Relaxed crystal structures

Ni2GaGe2 (P-3m1), relaxed in r2SCAN:
{"group": "P-3m1", "cell": {"a": 4.125, "c": 4.785}, "sites": [["Ga", "1a", 0, 0, 0], ["Ni", "2d", "1/3", "2/3", 0.1511], ["Ge", "2d", "1/3", "2/3", 0.6507]]}

Ni2GaGe2 (P3m1), relaxed in r2SCAN:
{"group": "P3m1", "cell": {"a": 4.044, "c": 4.945}, "sites": [["Ge", "1a", 0, 0, 0], ["Ni", "1b", "1/3", "2/3", 0.1318], ["Ni", "1c", "2/3", "1/3", 0.8238], ["Ge", "1b", "1/3", "2/3", 0.6237], ["Ga", "1c", "2/3", "1/3", 0.3371]]}

Ni3GeTe2 (P63/mmc), relaxed in PBEsol:
{"group": "P6_3/mmc", "cell": {"a": 3.899, "c": 16.136}, "sites": [["Ni", "4e", 0, 0, 0.1679], ["Ni", "2c", "1/3", "2/3", 0.25], ["Ge", "2d", "1/3", "2/3", 0.75], ["Te", "4f", "1/3", "2/3", 0.0915]]}

Ni3GeSe2 (P63/mmc), relaxed in r2SCAN:
{"group": "P6_3/mmc", "cell": {"a": 3.859, "c": 15.412}, "sites": [["Ni", "4e", 0, 0, 0.1606], ["Ni", "2c", "1/3", "2/3", 0.25], ["Ge", "2d", "1/3", "2/3", 0.75], ["Se", "4f", "1/3", "2/3", 0.0954]]}

Ni2GeSi3 (R-3m), relaxed in r2SCAN:
{"group": "R-3m", "cell": {"a": 3.844, "c": 38.298}, "sites": [["Ni", "6c", 0, 0, 0.1265], ["Ni", "6c", 0, 0, 0.3793], ["Si", "6c", 0, 0, 0.0654], ["Si", "6c", 0, 0, 0.1872], ["Si", "6c", 0, 0, 0.4389], ["Ge", "6c", 0, 0, 0.3115]]}

Ni3Ge5Si (P3m1), relaxed in r2SCAN:
{"group": "P3m1", "cell": {"a": 3.976, "c": 9.796}, "sites": [["Ni", "1a", 0, 0, 0], ["Ni", "1c", "2/3", "1/3", 0.3213], ["Ni", "1b", "1/3", "2/3", 0.6636], ["Si", "1c", "2/3", "1/3", 0.079], ["Ge", "1a", 0, 0, 0.2414], ["Ge", "1b", "1/3", "2/3", 0.4118], ["Ge", "1c", "2/3", "1/3", 0.5772], ["Ge", "1a", 0, 0, 0.7471], ["Ge", "1b", "1/3", "2/3", 0.9168]]}
